Relaxed point defects in Sr6HfO8 (Fm-3m)

Each is one defect in a periodic cell, named by the atoms that it adds and removes. Nearby atoms may have rearranged, and its site needn't be the most stable one. Unless it was free, the lattice is the bulk crystal's, which may come from another functional.

Mn in place of one Hf atom (Hf3MnO32Sr24, charge -3, atomic moments summing to 4.4 μB), relaxed in r2SCAN:
60
Lattice="0 10.1324 0 -10.1324 0 0 0 0 10.1324" pbc="T T T"
O -2.951 5.065 0.002
O -5.069 7.181 0.001
O -0.003 7.843 -0.001
O -5.076 5.057 2.076
O -0.004 10.131 2.327
Sr -7.638 0.001 2.494
O -7.589 2.545 2.539
Sr -5.066 2.532 2.53
O -2.544 2.543 2.541
Sr 0 2.494 2.496
Sr -7.6 5.067 2.53
Sr -2.544 5.064 2.541
O -7.592 7.589 2.541
Sr -5.07 7.588 2.54
O -2.545 7.589 2.539
Sr -0.004 7.636 2.497
Sr -2.501 10.131 2.496
O -0.006 5.065 2.945
O -5.069 10.126 2.946
O -7.183 0.004 5.062
Hf -5.068 -0.001 5.063
O -5.06 2.08 5.054
Sr -7.592 2.542 5.061
Sr -2.536 2.533 5.063
O -10.13 2.95 5.062
O -8.054 5.075 5.054
O -2.082 5.056 5.072
Hf -0.002 5.066 5.062
O -0.007 7.182 5.064
Sr -7.601 7.599 5.063
Sr -2.546 7.588 5.065
O -5.077 8.051 5.071
O -2.952 10.126 5.063
O -5.065 0.005 7.18
O -10.131 5.066 7.18
Sr -7.634 0.003 7.63
Sr -2.497 -0.001 7.63
Sr -10.131 2.494 7.628
O -7.592 2.544 7.587
Sr -5.067 2.543 7.585
O -2.545 2.544 7.587
Sr -7.592 5.068 7.585
Sr -2.538 5.067 7.595
O -7.589 7.589 7.587
Sr -5.066 7.598 7.594
O -2.544 7.588 7.587
Sr 0 7.638 7.63
O -10.131 0.001 7.797
O -5.061 5.075 8.05
O -7.817 0.001 10.127
O -10.131 2.286 10.127
Sr -7.634 2.495 10.126
Sr -2.499 2.495 10.131
O -5.066 2.949 10.124
O -7.184 5.067 10.123
Hf -5.067 5.065 10.129
Sr -7.636 7.637 10.13
Sr -2.501 7.635 10.131
O -2.309 10.13 10.13
Mn -0.004 10.131 10.13

Mn in place of one Hf atom (Hf3MnO32Sr24, charge +2, atomic moments summing to 1.1 μB), loosely relaxed in r2SCAN:
60
Lattice="0 10.1324 0 -10.1324 0 0 0 0 10.1324" pbc="T T T"
Sr -2.527 7.608 0.008
O -0.008 8.21 -0.001
O -0.007 10.128 1.914
O -5.072 5.064 2.103
Sr -7.612 0.007 2.514
O -7.611 2.524 2.512
Sr -5.064 2.545 2.541
O -2.519 2.511 2.514
Sr 0.001 2.534 2.53
Sr -7.6 5.071 2.531
Sr -2.546 5.062 2.54
O -7.62 7.622 2.515
Sr -5.069 7.585 2.54
O -2.528 7.606 2.528
Sr -0.006 7.594 2.531
Sr -2.528 10.126 2.515
O -0.006 5.064 2.937
O -5.069 10.131 2.934
O -7.189 0.001 5.06
Hf -5.067 -0.001 5.063
O -5.066 2.106 5.061
Sr -7.592 2.543 5.062
Sr -2.538 2.534 5.061
O 0.001 2.942 5.062
O -8.025 5.069 5.058
O -2.111 5.059 5.065
Hf -0.001 5.066 5.063
O -0.007 7.189 5.062
Sr -7.6 7.594 5.065
Sr -2.547 7.584 5.072
O -5.073 8.026 5.062
O -2.947 10.127 5.064
O -10.131 5.065 7.187
O -5.069 10.13 7.191
Sr -7.61 0.006 7.609
Sr -2.526 0.006 7.612
Sr -10.124 2.535 7.593
O -7.599 2.526 7.606
Sr -5.058 2.543 7.583
O -2.509 2.524 7.611
Sr -7.592 5.07 7.583
Sr -2.538 5.074 7.593
O -7.612 7.621 7.611
Sr -5.066 7.584 7.582
O -2.52 7.622 7.622
Sr 0 7.595 7.594
O -5.066 5.064 8.02
O -10.13 0.001 8.211
O -8.215 0 10.128
O -10.13 1.917 10.126
Sr -7.61 2.52 10.125
Sr -2.525 2.515 10.129
O -5.069 2.939 10.128
O -7.189 5.067 10.124
Hf -5.067 5.066 10.128
O -2.946 5.061 10.131
O -5.07 7.193 10.127
Sr -7.613 7.612 10.129
O -1.922 10.128 10.13
Mn -0.001 10.13 10.13

F in place of one O atom (FHf4O31Sr24, charge -1), loosely relaxed in r2SCAN:
60
Lattice="0 10.1324 0 -10.1324 0 0 0 0 10.1324" pbc="T T T"
Hf -0.139 -0.001 0.001
O -0.076 2.116 0.001
Sr -7.522 2.422 0.002
Sr -2.588 2.528 0
O -5.068 2.98 0.001
Hf -5.089 5.067 0
O -2.97 5.067 0
O -5.065 7.151 0
Sr -2.586 7.604 -0.001
Sr -7.526 7.701 0.005
O -0.076 8.018 0
F -6.265 10.13 0.006
O -5.078 5.064 2.128
O -0.079 10.13 2.115
Sr -7.525 0.008 2.424
Sr -2.59 0.004 2.526
Sr -10.131 2.511 2.511
O -7.6 2.54 2.532
Sr -5.07 2.528 2.531
O -2.54 2.543 2.541
Sr -7.625 5.076 2.503
Sr -2.532 5.069 2.525
O -7.607 7.61 2.535
Sr -5.077 7.6 2.531
O -2.547 7.597 2.539
Sr -0.007 7.617 2.512
O -0.011 5.064 2.949
O -5.068 10.131 2.982
Hf -5.089 0 5.066
O -2.969 0 5.065
O -5.075 2.127 5.066
Sr -7.622 2.501 5.068
Sr -2.528 2.526 5.068
O -0.008 2.949 5.066
O -8.026 5.063 5.064
O -2.122 5.066 5.066
Hf -0.002 5.066 5.067
O -0.009 7.182 5.065
Sr -7.622 7.623 5.071
Sr -2.529 7.607 5.067
O -5.076 8.005 5.066
O -7.205 10.129 5.064
O -0.007 5.065 7.185
O -5.066 10.131 7.152
Sr -2.585 0.002 7.603
O -7.604 2.537 7.602
Sr -5.074 2.529 7.603
O -2.544 2.543 7.593
Sr -0.005 2.51 7.621
Sr -7.62 5.073 7.624
Sr -2.527 5.068 7.607
O -7.608 7.608 7.605
Sr -5.078 7.6 7.602
O -2.548 7.594 7.593
Sr -0.008 7.621 7.618
Sr -7.517 0.005 7.708
O -5.074 5.065 8.005
O -0.073 10.131 8.015
O -2.242 0.003 10.128
O -7.205 5.065 10.131

F in place of one O atom (FHf8O63Sr48, charge +1), loosely relaxed in r2SCAN:
120
Lattice="-10.1324 0 10.1324 0 10.1324 10.1324 -10.1324 10.1324 0" pbc="T T T"
O -5.06 5.066 2.115
O -10.097 10.131 2.08
Sr -5.061 2.535 2.535
O -2.519 2.523 2.524
Sr -7.587 5.057 2.546
Sr -10.124 7.592 2.54
O -7.593 7.616 2.516
Sr -12.677 10.132 2.574
Sr -7.587 10.132 2.624
O -5.06 2.115 5.067
Sr -7.587 2.545 5.057
Hf -10.127 5.066 5.066
O -8.005 5.066 5.067
O -2.11 5.066 5.066
O -10.122 7.184 5.063
Sr -12.659 7.592 5.07
Sr -7.587 7.587 5.075
O -5.06 8.017 5.066
Hf -15.188 10.132 5.065
O -13.075 10.132 5.069
O -7.182 10.132 5.065
Sr -12.659 12.672 5.07
O -10.122 13.08 5.063
O -10.122 5.063 7.184
O -15.206 10.132 7.186
O -5.054 10.132 7.181
O -10.122 15.202 7.184
Sr -10.124 2.54 7.592
O -7.593 2.515 7.616
Sr -12.659 5.069 7.593
Sr -7.587 5.074 7.587
Sr -15.187 7.597 7.597
O -12.659 7.598 7.598
Sr -10.127 7.601 7.602
O -7.59 7.598 7.598
Sr -5.061 7.597 7.597
O -2.519 7.608 7.608
Sr -12.656 10.132 7.603
Sr -7.595 10.132 7.603
Sr -15.187 12.668 7.597
O -12.659 12.667 7.598
Sr -10.127 12.663 7.602
O -7.59 12.666 7.598
Sr -12.659 15.195 7.593
O -5.06 5.066 8.018
O -10.127 10.133 8.015
O -10.097 2.08 10.132
Sr -12.677 2.573 10.132
Sr -7.587 2.623 10.132
Hf -15.188 5.065 10.133
O -13.075 5.068 10.133
O -7.182 5.065 10.132
O -15.206 7.186 10.133
O -5.054 7.181 10.132
Sr -12.656 7.603 10.133
Sr -7.595 7.603 10.133
O -10.127 8.015 10.133
F -18.022 10.131 10.132
O -12.248 10.132 10.132
Hf -10.129 10.132 10.132
O -8.011 10.132 10.133
O -2.132 10.132 10.132
Hf -0.144 10.132 10.132
O -10.127 12.25 10.132
Sr -12.656 12.662 10.133
Sr -7.595 12.662 10.132
O -15.206 13.079 10.133
O -5.054 13.083 10.132
Hf -15.188 15.2 10.132
O -13.075 15.197 10.133
O -7.182 15.2 10.132
Sr -7.588 17.641 10.133
Sr -12.677 17.691 10.133
O -10.098 18.184 10.133
O -15.192 15.198 12.247
O -10.126 10.132 12.25
O -17.725 12.647 12.647
Sr -12.659 5.069 12.673
Sr -15.187 7.596 12.668
O -12.659 7.598 12.667
Sr -10.127 7.601 12.663
O -7.59 7.597 12.667
Sr -12.656 10.132 12.662
Sr -7.596 10.132 12.662
Sr -20.257 12.672 12.673
Sr -15.187 12.668 12.668
O -12.659 12.666 12.667
Sr -10.127 12.663 12.663
O -7.59 12.667 12.667
Sr -17.719 15.207 12.678
Sr -12.659 15.195 12.673
Sr -15.194 17.729 12.668
O -12.652 17.74 12.657
O -10.123 5.063 13.08
O -15.206 10.132 13.079
O -5.055 10.132 13.084
O -10.123 15.202 13.081
O -10.122 7.184 15.202
Sr -12.659 7.592 15.195
Hf -15.188 10.132 15.2
O -13.075 10.132 15.197
O -7.182 10.132 15.2
O -15.192 12.247 15.198
Sr -17.719 12.677 15.207
Sr -12.659 12.672 15.195
O -10.122 13.08 15.202
Hf -20.26 15.198 15.199
O -18.138 15.198 15.199
O -12.242 15.198 15.199
Sr -17.719 17.719 15.19
O -15.193 18.15 15.199
Sr -7.588 10.132 17.641
Sr -12.677 10.132 17.692
Sr -15.194 12.667 17.73
O -12.652 12.657 17.741
Sr -17.719 15.19 17.719
Sr -20.257 17.724 17.725
O -17.726 17.749 17.75
O -10.098 10.132 18.185
O -15.193 15.199 18.15

One O vacancy (Hf4O31Sr24, charge +2), loosely relaxed in r2SCAN:
59
Lattice="0 10.1324 0 -10.1324 0 0 0 0 10.1324" pbc="T T T"
Hf -10.118 0.011 0.009
O -7.978 0.036 0.037
O -2.086 0.014 0.014
O -10.09 2.148 0.04
O -5.109 2.911 0.038
O -7.22 5.017 0.037
Hf -5.083 5.05 0.013
O -2.981 5.043 0.013
O -5.081 7.15 0.012
O -10.11 8.04 0.013
O -10.091 0.038 2.15
O -5.11 5.016 2.151
Sr -4.9 2.526 2.528
O -2.524 2.533 2.531
Sr -0.148 2.529 2.53
Sr -2.535 5.097 2.529
Sr -7.6 5.233 2.527
O -7.606 7.609 2.532
Sr -5.045 7.591 2.526
O -2.543 7.601 2.534
Sr -0.039 7.594 2.528
Sr -7.602 9.983 2.529
Sr -2.534 10.102 2.528
O -5.111 0.036 2.908
O -10.091 5.019 2.906
O -7.22 0.04 5.016
Hf -5.081 0.013 5.048
O -2.98 0.011 5.042
O -5.109 2.152 5.018
O -10.09 2.912 5.019
O -7.978 5.021 5.018
O -2.086 5.041 5.043
Hf -10.116 5.05 5.045
O -10.11 7.151 5.042
O -5.081 8.044 5.041
Sr -2.535 2.526 5.094
Sr -7.595 7.594 5.096
Sr -2.528 7.593 5.075
Sr -7.599 2.529 5.218
O -5.082 0.015 7.149
O -10.112 5.044 7.146
O -7.607 2.529 7.593
Sr -5.044 2.53 7.595
O -2.541 2.534 7.598
Sr -0.038 2.53 7.597
Sr -7.598 5.091 7.597
Sr -2.531 5.075 7.594
O -7.609 7.593 7.6
Sr -5.068 7.597 7.594
O -2.543 7.6 7.6
Sr -0.018 7.596 7.593
Sr -7.595 10.096 7.593
Sr -2.53 10.124 7.594
O -10.111 0.014 8.04
O -5.083 5.045 8.042
Sr -7.601 2.528 9.968
Sr -2.534 2.528 10.099
Sr -7.594 7.594 10.101
Sr -2.529 7.595 10.124

One O vacancy (Hf4O31Sr24, charge +1, atomic moments summing to 0.3 μB), loosely relaxed in r2SCAN:
59
Lattice="0 10.1324 0 -10.1324 0 0 0 0 10.1324" pbc="T T T"
O -2.172 0.003 0.002
Hf -0.195 0.002 0.002
O -10.106 2.072 0.002
Sr -2.559 2.574 0.003
O -5.073 2.966 0.002
O -7.198 5.066 0.005
Hf -5.056 5.073 0.004
O -2.949 5.066 0.002
O -5.072 7.179 0.003
O -10.107 8.064 0.008
O -5.072 5.066 2.118
O -10.107 10.131 2.073
Sr -10.127 2.536 2.538
O -7.598 2.529 2.525
Sr -5.067 2.526 2.53
O -2.526 2.537 2.529
O -7.604 7.608 2.524
Sr -5.073 7.605 2.529
O -2.535 7.617 2.526
Sr -0.002 7.594 2.543
Sr -7.603 0.003 2.638
Sr -2.559 0.011 2.579
Sr -7.588 5.068 2.572
Sr -2.544 5.077 2.554
O -5.073 -0.001 2.965
O -10.129 5.065 2.952
O -7.199 0.002 5.072
Hf -5.058 0.004 5.073
O -5.072 2.116 5.069
Sr -2.544 2.55 5.07
Sr -7.588 2.571 5.065
O -10.129 2.949 5.068
O -8.005 5.07 5.071
O -2.109 5.064 5.069
Hf 0.001 5.068 5.071
O -10.125 7.186 5.074
Sr -7.585 7.567 5.063
Sr -2.541 7.577 5.066
O -5.069 8.023 5.07
O -2.95 10.13 5.069
O -5.071 -0.001 7.18
O -10.127 5.069 7.189
Sr -7.598 0.004 7.509
Sr -2.557 0.008 7.561
Sr -10.131 2.539 7.599
O -7.601 2.53 7.605
Sr -5.07 2.526 7.608
O -2.531 2.533 7.61
Sr -7.588 5.069 7.57
Sr -2.542 5.073 7.583
O -7.604 7.61 7.603
Sr -5.073 7.604 7.61
O -2.533 7.614 7.605
Sr -0.001 7.598 7.605
O -5.07 5.066 8.023
O -10.104 0.002 8.064
Sr -7.601 2.63 10.131
Sr -7.6 7.499 10.129
Sr -2.557 7.555 10.131

One O vacancy (Hf4O31Sr24), loosely relaxed in r2SCAN:
59
Lattice="0 10.1324 0 -10.1324 0 0 0 0 10.1324" pbc="T T T"
Hf -0.102 0.001 0.006
O -10.122 2.098 0.002
Sr -7.591 2.581 0
O -5.049 2.974 0.002
O -7.18 5.074 0.004
Hf -5.058 5.068 0.001
O -2.935 5.069 0.003
O -5.049 7.163 0.002
Sr -2.551 7.576 0
O -10.13 8.039 0.006
O -5.064 5.068 2.123
O -10.129 10.131 2.101
Sr -10.125 2.537 2.532
O -7.603 2.542 2.545
Sr -5.072 2.506 2.507
O -2.529 2.533 2.528
Sr -2.546 5.069 2.547
Sr -10.127 7.596 2.539
O -7.603 7.587 2.544
Sr -5.071 7.632 2.506
O -2.529 7.604 2.529
Sr -2.551 0.002 2.558
Sr -7.584 5.065 2.551
Sr -7.599 10.131 2.582
O -5.049 0.003 2.973
O 0.001 5.066 2.951
O -7.176 0.003 5.068
Hf -5.054 0.001 5.068
O -2.931 0.001 5.066
O -5.065 2.121 5.069
Sr -2.545 2.545 5.065
Sr -7.585 2.555 5.067
O 0.001 2.95 5.067
O -8.011 5.069 5.069
O -2.115 5.067 5.07
Hf 0 5.067 5.069
O -10.13 7.184 5.071
Sr -7.583 7.584 5.065
Sr -2.545 7.59 5.064
O -5.064 8.014 5.07
O -5.05 0.003 7.162
O -10.131 5.071 7.186
Sr -2.55 0.002 7.578
Sr -10.126 2.538 7.601
O -7.601 2.537 7.588
Sr -5.07 2.509 7.63
O -2.529 2.531 7.6
Sr -7.584 5.061 7.587
Sr -2.543 5.066 7.593
Sr -10.128 7.604 7.602
O -7.605 7.585 7.588
Sr -5.074 7.63 7.631
O -2.531 7.603 7.602
Sr -7.594 10.127 7.562
O -10.123 0.002 8.039
O -5.063 5.07 8.012
O -2.13 0.006 10.128
Sr -2.548 2.556 10.129
Sr -7.597 7.559 10.131

One O vacancy (Hf4O31Sr24, charge +2), loosely relaxed in HSE06:
59
Lattice="0 10.1324 0 -10.1324 0 0 0 0 10.1324" pbc="T T T"
O -2.241 0 0
Hf -0.306 0.003 0
O -10.056 2.029 0.002
Sr -2.575 2.596 0
O -5.091 2.955 0.001
O -7.205 5.067 0.001
Hf -5.042 5.067 0
O -2.956 5.067 0.002
O -5.091 7.18 0.001
Sr -7.605 7.391 0.002
Sr -2.577 7.537 0
O -10.056 8.108 0.001
O -10.058 0.001 2.027
O -5.062 5.069 2.107
Sr -10.127 2.542 2.543
O -7.589 2.5 2.499
Sr -5.057 2.541 2.54
O -2.52 2.523 2.521
Sr -10.123 7.591 2.541
O -7.587 7.632 2.502
Sr -5.055 7.596 2.54
O -2.518 7.613 2.521
Sr -2.574 0.003 2.596
Sr -7.572 5.066 2.591
Sr -2.523 5.068 2.559
Sr -7.605 0 2.743
O -5.092 0.002 2.957
O -10.104 5.067 2.952
O -7.207 0.002 5.066
Hf -5.045 0.001 5.069
O -2.958 0 5.067
O -5.063 2.109 5.067
Sr -7.573 2.592 5.065
Sr -2.523 2.557 5.067
O -10.105 2.95 5.068
Hf -10.128 5.067 5.068
O -7.986 5.068 5.067
O -2.096 5.067 5.068
O -10.105 7.184 5.067
Sr -7.573 7.545 5.069
Sr -2.522 7.576 5.067
O -5.062 8.026 5.067
O -5.092 0 7.181
O -10.106 5.067 7.185
Sr -7.604 0.002 7.39
Sr -2.576 0.003 7.537
Sr -7.574 5.068 7.543
Sr -10.124 2.541 7.594
O -7.587 2.502 7.631
Sr -5.056 2.539 7.594
O -2.519 2.523 7.612
Sr -2.523 5.068 7.578
Sr -10.124 7.591 7.592
O -7.587 7.634 7.635
Sr -5.056 7.593 7.593
O -2.517 7.614 7.612
O -5.063 5.066 8.025
O -10.057 0.001 8.106
Sr -7.604 2.742 10.131

One O vacancy (Hf4O31Sr24, charge +1, atomic moments summing to 0.2 μB), relaxed in HSE06:
59
Lattice="0 10.1324 0 -10.1324 0 0 0 0 10.1324" pbc="T T T"
O -2.177 0.002 0.001
Hf -0.205 0.002 0.003
O -10.105 2.07 0.004
Sr -2.566 2.58 0.003
Sr -7.598 2.653 0.002
O -5.075 2.963 0.003
O -7.195 5.068 0.003
Hf -5.055 5.068 0.002
O -2.949 5.067 0.004
O -5.075 7.173 0.004
Sr -7.599 7.481 0.003
Sr -2.565 7.551 0.002
O -10.107 8.067 0.003
O -10.107 0.001 2.071
O -5.068 5.067 2.115
Sr -10.13 2.541 2.543
O -7.601 2.527 2.526
Sr -5.068 2.526 2.529
O -2.529 2.532 2.529
Sr -10.13 7.593 2.542
O -7.602 7.612 2.526
Sr -5.069 7.609 2.529
O -2.529 7.613 2.528
Sr -2.566 0.007 2.584
Sr -7.587 5.07 2.571
Sr -2.54 5.073 2.554
Sr -7.601 0.003 2.659
O -5.075 0.002 2.963
O -10.127 5.068 2.953
O -7.193 0.002 5.07
Hf -5.055 0.002 5.068
O -2.948 0.001 5.068
O -5.068 2.116 5.069
Sr -2.538 2.55 5.069
Sr -7.586 2.568 5.069
O -10.126 2.951 5.07
O -8.009 5.067 5.07
O -2.114 5.067 5.07
Hf -0.004 5.068 5.069
O -10.127 7.185 5.069
Sr -7.587 7.567 5.069
Sr -2.539 7.584 5.069
O -5.068 8.021 5.07
O -5.075 0.002 7.173
O -10.126 5.066 7.185
Sr -7.598 0.003 7.484
Sr -2.566 0.006 7.554
Sr -10.131 2.54 7.597
O -7.602 2.527 7.611
Sr -5.069 2.527 7.609
O -2.53 2.532 7.609
Sr -7.586 5.07 7.569
Sr -2.538 5.072 7.587
O -7.603 7.612 7.612
Sr -5.07 7.609 7.611
O -2.53 7.611 7.609
Sr 0.001 7.594 7.595
O -5.067 5.068 8.022
O -10.105 0.001 8.068

One O vacancy (Hf4O31Sr24), relaxed in HSE06:
59
Lattice="0 10.1324 0 -10.1324 0 0 0 0 10.1324" pbc="T T T"
Hf -0.124 -0.001 0.003
O -10.127 2.092 0.004
Sr -7.59 2.59 0.002
Sr -2.549 2.562 0
O -5.049 2.974 0.001
O -7.175 5.071 0.002
Hf -5.055 5.068 0.002
O -2.933 5.07 0.002
O -5.048 7.163 0.002
Sr -7.594 7.545 0.002
O -10.131 8.042 0.003
O -10.131 0.001 2.092
O -5.062 5.068 2.119
Sr -10.126 2.54 2.537
O -7.602 2.542 2.544
Sr -5.072 2.507 2.508
O -2.53 2.531 2.53
Sr -2.545 5.067 2.546
Sr -10.126 7.597 2.539
O -7.602 7.589 2.544
Sr -5.073 7.629 2.507
O -2.53 7.604 2.529
Sr -7.595 0 2.596
Sr -2.55 0.002 2.564
Sr -7.583 5.067 2.553
O -5.046 0.001 2.973
O -10.131 5.069 2.953
O -7.173 0 5.067
Hf -5.055 0.002 5.067
O -2.932 0.002 5.067
O -5.061 2.12 5.067
Sr -2.542 2.545 5.066
Sr -7.582 2.553 5.068
O -10.131 2.952 5.069
O -8.013 5.067 5.068
O -2.115 5.068 5.069
Hf 0 5.068 5.068
O -10.131 7.184 5.068
Sr -7.582 7.581 5.068
Sr -2.544 7.591 5.067
O -5.062 8.016 5.069
O -5.047 0.002 7.161
O 0.001 5.067 7.184
Sr -7.59 0 7.545
Sr -2.549 0 7.574
Sr -10.124 2.537 7.6
O -7.599 2.543 7.592
Sr -5.07 2.51 7.626
O -2.529 2.53 7.603
Sr -7.584 5.067 7.583
Sr -2.542 5.067 7.591
Sr -10.126 7.599 7.596
O -7.602 7.59 7.592
Sr -5.073 7.628 7.628
O -2.531 7.602 7.603
O -10.126 0.001 8.043
O -5.062 5.069 8.016
O -2.147 0.006 10.13
Sr -2.551 7.573 10.131
